Relaxed structures: P63/mmc MgMoN2(10-12) on P63/mmc CuScO2(11-20)

2 cells of MgMoN2(10-12) on 1 of CuScO2(11-20), with [1-210] along [1-100]; the film is strained by −2.3% and −4.3% in the plane and +1.9% along its normal. The learned potential PET-MAD placed the film on the substrate, for up to three pairs of terminations. DFT then relaxed up to 6 Å on each side of the interface, with the rest of the substrate held and the rest of the film rigid, and the same atoms of each slab alone.

The interface (24 Cu, 40 Mg, 40 Mo, 80 N, 48 O and 24 Sc atoms), relaxed in r2SCAN+rVV10:
256
Lattice="5.5636 0 0 0 11.3781 0 0 0 56" pbc="T T F"
O 1.075 1.029 6.97
O 1.072 4.646 6.979
O 4.488 6.72 6.974
O 4.487 10.335 6.98
Cu 1.067 2.837 7.11
Sc 2.779 5.684 7.089
Cu 4.499 8.527 7.113
Sc 2.78 11.372 7.089
Sc 5.561 5.685 8.403
Sc 5.562 11.375 8.402
O 3.709 1.027 8.518
O 3.707 4.657 8.524
O 1.852 6.717 8.52
O 1.853 10.347 8.524
Cu 3.661 2.841 8.572
Cu 1.897 8.531 8.573
O 0.929 1.013 10.108
Cu 0.94 2.843 10.089
O 0.928 4.675 10.111
O 4.634 6.702 10.109
Cu 4.628 8.533 10.089
O 4.635 10.365 10.109
Sc 2.781 0.001 10.159
Sc 2.781 5.688 10.159
Sc 0 0 11.703
O 3.709 1.02 11.703
Cu 3.709 2.845 11.703
O 3.709 4.669 11.703
Sc 0 5.689 11.703
O 1.855 6.709 11.703
Cu 1.855 8.534 11.703
O 1.855 10.358 11.703
Sc 2.782 0 13.309
O 0.927 1.02 13.309
Cu 0.927 2.845 13.309
O 0.927 4.669 13.309
Sc 2.782 5.689 13.309
O 4.636 6.709 13.309
Cu 4.636 8.534 13.309
O 4.636 10.358 13.309
Sc 0 0 14.915
O 3.709 1.02 14.915
Cu 3.709 2.845 14.915
O 3.709 4.669 14.915
Sc 0 5.689 14.915
O 1.855 6.709 14.915
Cu 1.855 8.534 14.915
O 1.855 10.358 14.915
Sc 2.782 0 16.522
O 0.927 1.02 16.522
Cu 0.927 2.845 16.522
O 0.927 4.669 16.522
Sc 2.782 5.689 16.522
O 4.636 6.709 16.522
Cu 4.636 8.534 16.522
O 4.636 10.358 16.522
Sc 0 0 18.128
O 3.709 1.02 18.128
Cu 3.709 2.845 18.128
O 3.709 4.669 18.128
Sc 0 5.689 18.128
O 1.855 6.709 18.128
Cu 1.855 8.534 18.128
O 1.855 10.358 18.128
O 4.638 10.303 19.64
O 0.918 1.02 19.714
Cu 0.934 2.828 19.694
O 0.948 4.643 19.729
Sc 2.792 11.352 19.7
Sc 2.784 5.695 19.784
O 4.664 6.642 19.819
Cu 4.653 8.472 19.753
O 1.828 10.257 21.091
Sc 0.02 11.285 21.234
O 3.711 4.542 21.339
Cu 1.843 8.408 21.346
O 3.704 0.909 21.354
Cu 3.708 2.721 21.371
Sc 0.023 5.532 21.367
O 1.864 6.548 21.504
O 4.521 10.018 22.537
Cu 4.495 8.21 22.669
Sc 2.772 11.098 22.894
O 0.924 0.712 23.008
Cu 0.906 2.549 22.995
O 0.928 4.395 23.01
Sc 2.81 5.325 23.107
O 4.622 6.445 23.079
O 1.689 9.529 23.511
Cu 3.978 2.46 23.987
Sc 0.004 10.527 24.197
Cu 1.812 7.946 24.296
O 4.01 0.7 24.474
O 3.933 4.221 24.512
Sc 0.022 5.463 24.553
O 1.859 6.228 24.804
N 4.267 10.019 25.795
N 1.399 10.402 25.813
Mg 4.113 3.571 26.464
Mo 4.149 0.395 26.592
Mo 1.354 0.533 26.78
N 2.781 1.961 26.809
N 5.509 1.97 26.8
Mg 2.796 9.136 26.818
Mg 1.388 3.5 26.945
N 0.009 5.066 26.883
Mg 0.034 9.115 26.954
N 2.801 5.041 27.196
Mo 1.434 6.5 27.429
Mo 4.157 6.456 27.521
N 2.795 11.095 28.003
N 5.532 11.099 28.022
N 1.422 8.406 28.33
N 4.167 8.377 28.359
Mo 2.79 1.599 28.951
Mo 5.537 1.598 28.958
N 1.381 3.089 29.134
N 4.17 3.082 29.182
Mg 2.787 4.562 29.287
Mg 5.555 4.563 29.257
Mg 1.394 10.271 29.307
Mg 4.165 10.26 29.31
N 1.383 6.093 29.45
N 4.189 6.096 29.488
Mo 0.012 7.626 29.694
Mo 2.78 7.623 29.698
N 1.386 0.787 30.263
N 4.166 0.779 30.277
N 0.002 9.484 30.689
N 2.78 9.483 30.689
Mo 1.387 2.644 31.239
Mo 4.17 2.64 31.249
N 2.779 4.151 31.453
N 5.562 4.15 31.452
Mg 1.389 5.663 31.624
Mg 4.171 5.663 31.624
Mg 0 11.351 31.623
Mg 2.781 11.351 31.623
N 2.78 7.186 31.809
N 5.562 7.186 31.809
Mo 1.391 8.689 32.014
Mo 4.173 8.689 32.014
N 2.78 1.842 32.564
N 5.562 1.842 32.564
N 1.391 10.547 32.996
N 4.173 10.547 32.996
Mo 2.78 3.7 33.547
Mo 5.561 3.7 33.547
N 1.389 5.204 33.754
N 4.171 5.204 33.754
Mg 1.391 1.036 33.937
Mg 4.172 1.036 33.937
Mg 2.78 6.725 33.937
Mg 5.562 6.725 33.937
N 1.389 8.249 34.122
N 4.171 8.249 34.122
Mo 0 9.752 34.328
Mo 2.782 9.752 34.328
N 1.389 2.905 34.878
N 4.171 2.905 34.878
N 0 0.232 35.309
N 2.782 0.232 35.309
Mo 1.389 4.762 35.861
Mo 4.17 4.762 35.861
N 2.78 6.267 36.067
N 5.562 6.267 36.067
Mg 0 2.098 36.25
Mg 2.781 2.098 36.25
Mg 1.389 7.788 36.251
Mg 4.171 7.788 36.251
N 2.78 9.311 36.435
N 5.562 9.311 36.435
Mo 1.391 10.814 36.641
Mo 4.173 10.814 36.641
N 2.78 3.967 37.191
N 5.562 3.967 37.191
N 1.391 1.294 37.622
N 4.173 1.294 37.622
Mo 2.78 5.825 38.174
Mo 5.561 5.825 38.174
N 1.389 7.329 38.381
N 4.171 7.329 38.381
Mg 1.391 3.161 38.563
Mg 4.172 3.161 38.563
Mg 2.78 8.85 38.564
Mg 5.562 8.85 38.564
N 1.389 10.374 38.749
N 4.171 10.374 38.749
Mo 0 0.499 38.954
Mo 2.782 0.499 38.954
N 1.389 5.029 39.504
N 4.171 5.029 39.504
N 0 2.357 39.935
N 2.782 2.357 39.935
Mo 1.389 6.887 40.487
Mo 4.17 6.887 40.487
N 2.78 8.392 40.694
N 5.562 8.392 40.694
Mg 0 4.223 40.877
Mg 2.781 4.223 40.877
Mg 1.389 9.913 40.877
Mg 4.171 9.913 40.877
N 2.78 0.058 41.062
N 5.562 0.058 41.062
Mo 1.391 1.561 41.267
Mo 4.173 1.561 41.267
N 2.78 6.092 41.818
N 5.562 6.092 41.818
N 1.391 3.419 42.249
N 4.173 3.419 42.249
Mo 2.78 7.95 42.801
Mo 5.561 7.95 42.801
N 1.389 9.454 43.007
N 4.171 9.454 43.007
Mg 1.391 5.286 43.19
Mg 4.172 5.286 43.19
Mg 2.78 10.975 43.191
Mg 5.562 10.975 43.191
N 1.389 1.121 43.375
N 4.171 1.121 43.375
Mo 0 2.624 43.575
Mo 2.782 2.624 43.575
N 1.39 7.153 44.114
N 4.172 7.153 44.114
N 0.001 4.479 44.523
N 2.783 4.479 44.523
Mo 1.389 8.999 45.117
Mo 4.171 8.999 45.117
N 2.781 10.531 45.315
N 5.562 10.531 45.315
Mg 1.392 0.703 45.496
Mg 4.173 0.703 45.496
Mg 0.001 6.395 45.489
Mg 2.783 6.395 45.489
N 0.001 2.186 45.68
N 2.783 2.186 45.68
Mo 1.393 3.676 45.823
Mo 4.175 3.676 45.823
N 0 8.26 46.502
N 2.782 8.26 46.502
N 1.393 5.564 46.749
N 4.174 5.564 46.749
Mo 0.005 10.209 47.272
Mo 2.787 10.209 47.272
N 1.39 0.222 47.73
N 4.172 0.222 47.73
Mg 0 1.799 47.93
Mg 2.782 1.799 47.93
Mg 1.393 7.461 48.014
Mg 4.174 7.461 48.014
N 1.392 3.338 48.104
N 4.174 3.338 48.104
Mo 0.003 4.869 48.096
Mo 2.785 4.869 48.096
N 2.78 6.303 49.111
N 5.562 6.303 49.111

The strained slab of P63/mmc MgMoN2(10-12) alone (40 Mg, 40 Mo and 80 N atoms), relaxed in r2SCAN+rVV10:
160
Lattice="5.5636 0 0 0 11.3781 0 0 0 38.4" pbc="T T F"
N 1.433 10.3 7.484
N 4.215 10.3 7.484
Mo 1.435 0.352 8.516
Mo 4.217 0.352 8.516
N 0.044 1.878 8.512
N 2.826 1.878 8.512
Mg 0.043 9.101 8.568
Mg 2.825 9.101 8.568
Mg 1.435 3.43 8.659
Mg 4.217 3.43 8.659
N 0.044 5.001 8.878
N 2.826 5.001 8.878
Mo 1.435 6.417 9.288
Mo 4.217 6.417 9.288
N 0.044 11.027 9.836
N 2.826 11.026 9.836
N 1.435 8.361 10.111
N 4.216 8.361 10.111
Mo 0.044 1.557 10.76
Mo 2.826 1.557 10.76
N 1.435 3.054 10.929
N 4.216 3.054 10.929
Mg 0.044 4.534 11.083
Mg 2.826 4.534 11.083
Mg 1.435 10.213 11.108
Mg 4.217 10.213 11.108
N 1.435 6.072 11.274
N 4.217 6.072 11.274
Mo 0.044 7.602 11.482
Mo 2.826 7.602 11.482
N 1.435 0.754 12.074
N 4.217 0.754 12.074
N 0.044 9.457 12.487
N 2.826 9.457 12.487
Mo 1.434 2.614 13.035
Mo 4.216 2.614 13.035
N 0.043 4.121 13.246
N 2.825 4.121 13.246
Mg 1.434 5.636 13.418
Mg 4.216 5.636 13.418
Mg 0.045 11.324 13.418
Mg 2.826 11.324 13.418
N 0.043 7.159 13.603
N 2.825 7.159 13.603
Mo 1.436 8.662 13.809
Mo 4.218 8.662 13.809
N 0.043 1.815 14.359
N 2.825 1.815 14.359
N 1.436 10.52 14.79
N 4.218 10.52 14.79
Mo 0.043 3.673 15.342
Mo 2.825 3.673 15.342
N 1.434 5.177 15.549
N 4.216 5.177 15.549
Mg 1.436 1.009 15.731
Mg 4.217 1.009 15.731
Mg 0.043 6.698 15.732
Mg 2.825 6.698 15.732
N 1.434 8.222 15.916
N 4.216 8.222 15.916
Mo 0.045 9.725 16.122
Mo 2.827 9.725 16.122
N 1.434 2.877 16.672
N 4.216 2.877 16.672
N 0.045 0.204 17.103
N 2.827 0.204 17.103
Mo 1.434 4.735 17.655
Mo 4.215 4.735 17.655
N 0.043 6.239 17.862
N 2.825 6.239 17.862
Mg 0.045 2.071 18.045
Mg 2.826 2.071 18.045
Mg 1.434 7.761 18.045
Mg 4.216 7.761 18.045
N 0.043 9.284 18.23
N 2.825 9.284 18.23
Mo 1.436 10.787 18.435
Mo 4.218 10.787 18.435
N 0.043 3.94 18.986
N 2.825 3.94 18.986
N 1.436 1.267 19.417
N 4.218 1.267 19.417
Mo 0.043 5.798 19.968
Mo 2.825 5.798 19.968
N 1.434 7.302 20.175
N 4.216 7.302 20.175
Mg 1.436 3.134 20.358
Mg 4.217 3.134 20.358
Mg 0.043 8.823 20.358
Mg 2.825 8.823 20.358
N 1.434 10.347 20.543
N 4.216 10.347 20.543
Mo 0.045 0.471 20.749
Mo 2.827 0.471 20.749
N 1.434 5.002 21.299
N 4.216 5.002 21.299
N 0.045 2.329 21.73
N 2.827 2.329 21.73
Mo 1.434 6.86 22.282
Mo 4.215 6.86 22.282
N 0.043 8.364 22.488
N 2.825 8.364 22.488
Mg 0.045 4.196 22.671
Mg 2.826 4.196 22.671
Mg 1.434 9.886 22.672
Mg 4.216 9.886 22.672
N 0.043 0.031 22.857
N 2.825 0.031 22.857
Mo 1.436 1.534 23.062
Mo 4.218 1.534 23.062
N 0.043 6.065 23.612
N 2.825 6.065 23.612
N 1.436 3.392 24.043
N 4.218 3.392 24.043
Mo 0.043 7.923 24.595
Mo 2.825 7.923 24.595
N 1.434 9.427 24.802
N 4.216 9.427 24.802
Mg 1.436 5.258 24.985
Mg 4.217 5.258 24.985
Mg 0.043 10.948 24.985
Mg 2.825 10.948 24.985
N 1.434 1.093 25.17
N 4.216 1.093 25.17
Mo 0.045 2.597 25.369
Mo 2.827 2.597 25.369
N 1.435 7.126 25.909
N 4.217 7.126 25.909
N 0.046 4.452 26.317
N 2.828 4.452 26.317
Mo 1.434 8.972 26.912
Mo 4.216 8.972 26.912
N 0.044 10.504 27.109
N 2.826 10.504 27.109
Mg 1.437 0.676 27.291
Mg 4.218 0.676 27.291
Mg 0.046 6.368 27.284
Mg 2.828 6.368 27.284
N 0.046 2.159 27.475
N 2.828 2.159 27.475
Mo 1.438 3.649 27.617
Mo 4.22 3.649 27.617
N 0.045 8.233 28.296
N 2.827 8.233 28.296
N 1.438 5.537 28.543
N 4.219 5.537 28.543
Mo 0.05 10.182 29.067
Mo 2.832 10.182 29.067
N 1.435 0.195 29.524
N 4.217 0.195 29.524
Mg 0.045 1.772 29.724
Mg 2.827 1.772 29.724
Mg 1.437 7.434 29.808
Mg 4.219 7.434 29.808
N 1.437 3.311 29.898
N 4.219 3.311 29.898
Mo 0.048 4.842 29.89
Mo 2.83 4.842 29.89
N 0.044 6.276 30.905
N 2.825 6.276 30.905
